Relaxed structures from a DFT study of gaseous Nb(OEt); name: ethoxoniobium

They can include metastable forms and fragments. An ion may have rearranged or come apart. Learned potentials proposed many of the starting structures.

The neutral form of Nb(OEt) (2 C, 5 H, 1 Nb and 1 O atoms, quintet), relaxed in ωB97X-D3(BJ):
9
pbc="F F F"
Nb -0.035 -1.059 2.86
C -0.419 0.668 -0.722
C 0.465 -0.364 -0.044
O -0.249 -1.035 0.978
H -0.737 1.429 -0.004
H -1.311 0.19 -1.133
H 0.12 1.162 -1.536
H 1.362 0.12 0.37
H 0.804 -1.112 -0.77

The cation of Nb(OEt) (2 C, 5 H, 1 Nb and 1 O atoms, charge +1, quartet), relaxed in ωB97X-D3(BJ):
9
pbc="F F F"
Nb 1.939 2.278 0.783
C -0.012 -0.988 -0.349
C -0.547 0.341 0.126
O 0.56 1.237 0.432
H -0.855 -1.645 -0.572
H 0.579 -0.871 -1.259
H 0.597 -1.465 0.421
H -1.122 0.26 1.049
H -1.14 0.854 -0.632

The anion of Nb(OEt) (2 C, 5 H, 1 Nb and 1 O atoms, charge -1, quartet), relaxed in ωB97X-D3(BJ):
9
pbc="F F F"
Nb -2.816 -0.941 -0.696
C 0.904 0.456 -0.336
C -0.143 -0.242 0.524
O -1.435 0.145 0.153
H 0.772 0.174 -1.384
H 1.919 0.184 -0.022
H 0.791 1.542 -0.261
H 0.022 0.014 1.583
H -0.015 -1.332 0.438
